Relaxed point defects in Cu2GaAlSe4 (I-4)

Each is one defect in a periodic cell, named by the atoms that it adds and removes. Nearby atoms may have rearranged, and its site needn't be the most stable one. Unless it was free, the lattice is the bulk crystal's, which may come from another functional.

One interstitial H atom (Al6Cu12Ga6HSe24, charge +1), loosely relaxed in r2SCAN:
49
Lattice="2.8012 -8.4036 -5.5336 2.8012 8.4036 -5.5336 8.4036 -2.8012 5.5336" pbc="T T T"
Cu 5.608 -0.004 -11.045
Cu 5.618 -2.797 -8.255
Al 8.397 -0.012 -8.263
Cu 5.603 2.789 -8.284
Se 7.013 -4.178 -6.857
Se 4.203 -1.412 -6.884
Se 9.797 -1.406 -6.896
Se 7.016 1.408 -6.903
Se 4.206 4.186 -6.896
Ga 5.584 -5.607 -5.494
Cu 2.797 -2.8 -5.506
Cu 8.423 -2.764 -5.467
Ga 5.593 0.031 -5.53
Cu 2.829 2.837 -5.474
Cu 8.392 2.802 -5.518
Ga 5.59 5.608 -5.501
Se 6.99 -7.008 -4.091
Se 4.184 -4.196 -4.111
Se 9.805 -4.173 -4.077
Se 6.933 -1.435 -4.12
Se 12.616 -1.416 -4.116
Se 4.184 1.399 -4.1
Se 9.823 1.424 -4.145
Se 7.013 4.198 -4.116
Se 4.193 7.01 -4.108
Cu 8.748 -0.391 -3.087
Al 5.518 2.89 -2.804
Cu 8.402 -5.607 -2.738
Al 5.571 -2.833 -2.709
Al 11.244 -2.802 -2.718
Cu 2.783 -0.013 -2.735
Al 11.225 2.786 -2.718
Cu 8.397 5.609 -2.738
H 7.795 0.797 -2.15
Se 9.82 -6.992 -1.371
Se 6.995 -4.213 -1.365
Se 4.197 -1.404 -1.362
Se 1.395 1.394 -1.364
Se 9.821 4.21 -1.381
Se 9.867 -1.423 -1.305
Se 6.828 1.545 -1.186
Ga 8.433 -8.414 0.002
Ga 8.389 -2.826 0.043
Cu 5.543 -0.06 0.097
Ga 8.5 2.891 0.129
Se 9.802 -4.224 1.429
Se 7.011 -1.4 1.434
Se 9.823 1.385 1.455
Al 8.403 -0.005 2.815

One interstitial H atom (Al6Cu12Ga6HSe24, charge -1), loosely relaxed in r2SCAN:
49
Lattice="2.8012 -8.4036 -5.5336 2.8012 8.4036 -5.5336 8.4036 -2.8012 5.5336" pbc="T T T"
Cu 5.486 -2.849 -8.232
Cu 5.69 2.805 -8.177
Se 7.166 1.269 -7.04
Se 7.021 -4.187 -6.937
Se 4.163 -1.376 -6.863
Se 9.848 -1.464 -6.84
Se 4.356 4.317 -6.837
Ga 5.691 0.046 -5.589
Cu 8.377 2.743 -5.597
Cu 2.894 2.887 -5.582
Ga 5.613 -5.575 -5.533
Cu 8.403 -2.821 -5.494
Ga 11.189 0.005 -5.486
Se 7.043 -6.945 -4.168
Se 4.244 1.432 -4.179
Se 4.211 -4.184 -4.132
Se 9.834 -4.187 -4.105
Se 7.026 -1.4 -4.131
Se 12.62 -1.342 -4.065
Se 9.831 1.46 -4.119
Se 7.054 4.135 -4.127
Se 3.919 7.028 -4.117
Al 5.794 -8.717 -3.052
Al 5.603 -2.773 -2.769
Cu 2.822 0.048 -2.812
Cu 8.443 0.016 -2.778
Al 5.621 2.806 -2.772
Cu 8.406 -5.572 -2.734
Al 11.221 -2.774 -2.736
Al 11.289 2.764 -2.691
Cu 8.427 5.547 -2.731
Se 9.803 -7.006 -1.372
Se 6.988 -4.173 -1.382
Se 9.836 -1.361 -1.366
Se 4.251 -1.324 -1.448
Se 1.399 1.415 -1.395
Se 7.039 1.433 -1.403
Se 9.85 4.185 -1.379
Cu 11.118 -11.098 -0.018
Cu 11.181 -5.602 0.044
Ga 8.407 -2.778 0.012
Cu 5.642 0.06 -0.036
Ga 8.431 2.817 0.017
Ga 2.971 -2.488 0.305
Se 9.797 -4.19 1.417
H 3.825 -1.377 1.404
Se 6.978 -1.393 1.401
Se 9.787 1.347 1.397
Al 8.377 -0.012 2.779

One interstitial H atom (Al6Cu12Ga6HSe24, atomic moments summing to 0.7 μB), loosely relaxed in r2SCAN:
49
Lattice="2.8012 -8.4036 -5.5336 2.8012 8.4036 -5.5336 8.4036 -2.8012 5.5336" pbc="T T T"
Cu 5.585 -0.043 -11.02
Al 8.392 -0.018 -8.265
Cu 5.601 2.78 -8.291
Cu 5.63 -2.817 -8.226
Se 4.195 -1.398 -6.916
Se 9.803 -1.409 -6.91
Se 7.006 1.395 -6.902
Se 4.197 4.201 -6.932
Se 7.035 -4.177 -6.824
Ga 5.606 -5.612 -5.482
Cu 2.832 -2.813 -5.537
Cu 8.43 -2.736 -5.469
Ga 5.566 0.021 -5.516
Cu 2.847 2.839 -5.523
Cu 8.374 2.783 -5.501
Ga 5.576 5.591 -5.509
Se 9.847 1.422 -4.159
Se 7.004 -7.021 -4.075
Se 4.196 -4.2 -4.107
Se 6.93 -1.43 -4.121
Se 12.597 -1.436 -4.103
Se 4.148 1.401 -4.131
Se 6.981 4.182 -4.12
Se 4.192 6.986 -4.093
Se 9.705 -4.113 -4.01
Cu 8.722 -0.351 -3.089
Al 5.478 2.865 -2.806
Cu 8.385 -5.614 -2.69
Al 5.581 -2.832 -2.704
Al 11.173 -2.793 -2.708
Cu 2.785 -0.006 -2.727
H 7.751 0.853 -2.159
Se 9.887 4.284 -1.503
Se 9.847 -7.021 -1.382
Se 4.188 -1.417 -1.361
Se 6.969 -4.211 -1.327
Se 9.833 -1.381 -1.301
Se 1.411 1.344 -1.29
Se 6.755 1.568 -1.219
Ga 8.448 -8.426 -0.008
Ga 8.392 -2.811 0.046
Cu 5.547 -0.055 0.065
Ga 8.582 2.928 0.195
Se 9.854 -4.217 1.375
Se 7.025 -1.37 1.419
Se 9.929 1.264 1.551
Cu 5.583 -2.781 2.734
Al 8.445 -5.565 2.77
Al 8.469 -0.056 2.84

One interstitial H atom (Al6Cu12Ga6HSe24, charge +1), loosely relaxed in HSE06:
49
Lattice="2.8012 -8.4036 -5.5336 2.8012 8.4036 -5.5336 8.4036 -2.8012 5.5336" pbc="T T T"
Cu 5.61 -0.009 -11.042
Cu 5.612 -2.809 -8.278
Al 8.402 -0.014 -8.262
Cu 5.605 2.791 -8.289
Se 6.999 -4.195 -6.861
Se 4.209 -1.405 -6.892
Se 9.801 -1.389 -6.894
Se 7.015 1.384 -6.905
Se 4.211 4.2 -6.893
Ga 5.583 -5.603 -5.485
Cu 2.796 -2.782 -5.49
Cu 8.412 -2.784 -5.489
Ga 5.599 0.017 -5.535
Cu 2.822 2.813 -5.498
Cu 8.394 2.795 -5.521
Ga 5.599 5.606 -5.508
Se 6.975 -6.999 -4.083
Se 4.208 -4.19 -4.106
Se 9.831 -4.169 -4.079
Se 6.922 -1.44 -4.124
Se 12.597 -1.42 -4.114
Se 4.206 1.388 -4.109
Se 9.843 1.422 -4.139
Se 6.991 4.193 -4.117
Se 4.223 7.005 -4.111
Cu 8.771 -0.419 -3.118
Al 5.5 2.895 -2.813
Cu 8.405 -5.591 -2.725
Al 5.579 -2.827 -2.705
Al 11.246 -2.803 -2.71
Cu 2.779 0.007 -2.718
Al 11.229 2.78 -2.714
Cu 8.394 5.608 -2.747
H 7.757 0.871 -2.142
Se 9.821 -7.007 -1.358
Se 6.995 -4.192 -1.356
Se 4.2 -1.415 -1.361
Se 1.39 1.421 -1.352
Se 9.819 4.188 -1.381
Se 9.857 -1.452 -1.307
Se 6.829 1.569 -1.205
Ga 8.43 -8.416 0.009
Ga 8.39 -2.827 0.051
Cu 5.536 -0.066 0.114
Ga 8.505 2.895 0.133
Se 9.784 -4.217 1.443
Se 7.033 -1.397 1.439
Se 9.804 1.373 1.437
Al 8.401 0.002 2.822

One interstitial H atom (Al6Cu12Ga6HSe24, atomic moments summing to 0.7 μB), loosely relaxed in HSE06:
49
Lattice="2.8012 -8.4036 -5.5336 2.8012 8.4036 -5.5336 8.4036 -2.8012 5.5336" pbc="T T T"
Cu 5.594 -0.05 -11.008
Al 8.398 -0.026 -8.258
Cu 5.601 2.782 -8.297
Cu 5.618 -2.831 -8.229
Se 4.201 -1.378 -6.926
Se 9.798 -1.397 -6.893
Se 7.009 1.376 -6.904
Se 4.2 4.222 -6.935
Se 7.028 -4.2 -6.818
Ga 5.609 -5.614 -5.478
Cu 2.833 -2.809 -5.549
Cu 8.417 -2.759 -5.455
Ga 5.572 0.019 -5.532
Cu 2.83 2.832 -5.545
Cu 8.381 2.788 -5.506
Ga 5.582 5.59 -5.514
Se 9.867 1.431 -4.154
Se 6.985 -7.016 -4.061
Se 4.215 -4.199 -4.111
Se 6.896 -1.426 -4.124
Se 12.576 -1.438 -4.1
Se 4.169 1.396 -4.149
Se 6.959 4.18 -4.115
Se 4.219 6.975 -4.085
Se 9.744 -4.13 -4.008
Cu 8.738 -0.376 -3.127
Al 5.463 2.862 -2.814
Cu 8.391 -5.607 -2.679
Al 5.572 -2.828 -2.702
Al 11.169 -2.79 -2.705
Cu 2.78 0.007 -2.728
H 7.712 0.896 -2.148
Se 9.901 4.277 -1.507
Se 9.845 -7.05 -1.374
Se 4.186 -1.427 -1.358
Se 6.971 -4.181 -1.329
Se 9.821 -1.398 -1.307
Se 1.413 1.358 -1.279
Se 6.765 1.589 -1.239
Ga 8.441 -8.426 0.006
Ga 8.388 -2.8 0.051
Cu 5.542 -0.047 0.081
Ga 8.609 2.923 0.192
Se 9.841 -4.211 1.361
Se 7.041 -1.366 1.423
Se 9.914 1.251 1.558
Cu 5.583 -2.778 2.745
Al 8.457 -5.555 2.764
Al 8.47 -0.062 2.851

One interstitial H atom (Al6Cu12Ga6HSe24, charge -1), relaxed in HSE06:
49
Lattice="2.8012 -8.4036 -5.5336 2.8012 8.4036 -5.5336 8.4036 -2.8012 5.5336" pbc="T T T"
Cu 5.491 -2.861 -8.232
Cu 5.682 2.794 -8.18
Se 7.175 1.248 -7.043
Se 7.022 -4.218 -6.936
Se 4.165 -1.363 -6.866
Se 9.835 -1.445 -6.839
Se 4.37 4.341 -6.837
Ga 5.693 0.05 -5.602
Cu 8.379 2.742 -5.585
Cu 2.899 2.876 -5.617
Ga 5.605 -5.572 -5.524
Cu 2.772 -2.785 -5.476
Cu 8.399 -2.84 -5.496
Ga 11.187 0.012 -5.494
Se 7.012 -6.94 -4.157
Se 4.266 1.432 -4.188
Se 4.223 -4.182 -4.12
Se 9.858 -4.198 -4.105
Se 6.996 -1.401 -4.145
Se 12.595 -1.343 -4.078
Se 9.853 1.456 -4.112
Se 7.03 4.15 -4.131
Se 3.936 7.026 -4.109
Al 5.791 -8.713 -3.048
Al 5.601 -2.767 -2.766
Cu 8.439 -0.005 -2.795
Cu 2.82 0.066 -2.809
Al 5.624 2.804 -2.778
Cu 8.398 -5.56 -2.727
Al 11.226 -2.779 -2.741
Al 11.296 2.756 -2.685
Cu 8.422 5.552 -2.725
Se 9.808 -7.016 -1.369
Se 6.978 -4.15 -1.373
Se 9.831 -1.399 -1.372
Se 4.247 -1.336 -1.444
Se 1.393 1.44 -1.393
Se 7.039 1.439 -1.413
Se 9.85 4.159 -1.382
Cu 11.125 -11.108 -0.023
Ga 8.396 -2.773 0.021
Cu 5.632 0.075 -0.027
Ga 8.43 2.807 0.01
Ga 2.975 -2.476 0.309
Se 9.767 -4.177 1.427
H 3.907 -1.377 1.423
Se 6.99 -1.388 1.409
Se 9.777 1.343 1.382
Al 8.377 0 2.775

One Se vacancy (Al8Cu16Ga8Se31), relaxed in r2SCAN:
63
Lattice="-11.2047 0 0 0 -11.2047 0 16.8071 16.8071 11.0672" pbc="T T T"
Ga -8.453 -8.409 0.02
Cu -5.632 0.022 0.037
Cu -0.029 -0.043 0.007
Cu -0.044 -5.502 0.078
Cu -5.9 -5.956 0.319
Se -1.627 -4.109 1.202
Se -4.156 -7.032 1.418
Se 1.363 -6.963 1.398
Se -6.994 -4.193 1.416
Se -4.223 -1.394 1.353
Se 1.387 -1.416 1.402
Se -7.023 1.419 1.419
Se -1.391 1.377 1.402
Al -2.764 -5.545 2.725
Cu -0.137 -2.853 2.657
Al -2.819 -0.038 2.735
Al 2.784 -5.594 2.781
Cu -5.57 -2.768 2.772
Al 2.787 -0.005 2.769
Cu -5.584 2.788 2.803
Cu -0.01 2.809 2.775
Se -4.183 -4.195 4.134
Se 1.346 -4.182 4.102
Se -1.408 -1.392 4.145
Se 4.192 -1.397 4.142
Se 1.404 1.41 4.144
Se -1.419 4.212 4.138
Se 4.192 4.21 4.147
Se -4.138 1.408 4.174
Cu -2.794 -2.8 5.531
Cu 2.773 -2.808 5.499
Ga 5.623 0.001 5.524
Cu 2.789 2.813 5.529
Ga 0.002 5.581 5.546
Ga 5.627 5.603 5.534
Ga -0.023 0.043 5.555
Cu 8.501 2.763 5.615
Se 4.201 1.424 6.919
Se 7.017 4.169 6.927
Se 4.221 7.044 6.897
Se 9.798 6.999 6.932
Se 1.358 9.767 6.919
Se 7.04 9.818 6.934
Se 1.447 4.212 6.95
Se 9.984 1.489 7.094
Cu 3.112 10.848 8.003
Al 5.59 2.828 8.328
Cu 2.866 5.621 8.289
Cu 8.411 5.578 8.301
Al 5.641 8.396 8.291
Al 11.198 8.367 8.323
Cu 8.429 11.286 8.266
Al 11.508 2.821 8.589
Se 9.763 9.784 9.646
Se 4.173 4.175 9.683
Se 9.836 4.202 9.69
Se 6.987 6.961 9.682
Se 12.601 6.975 9.674
Se 4.275 9.781 9.721
Se 6.988 12.607 9.679
Ga 13.515 13.934 10.582
Ga 14.018 8.361 11.056
Ga 8.402 14.012 11.057
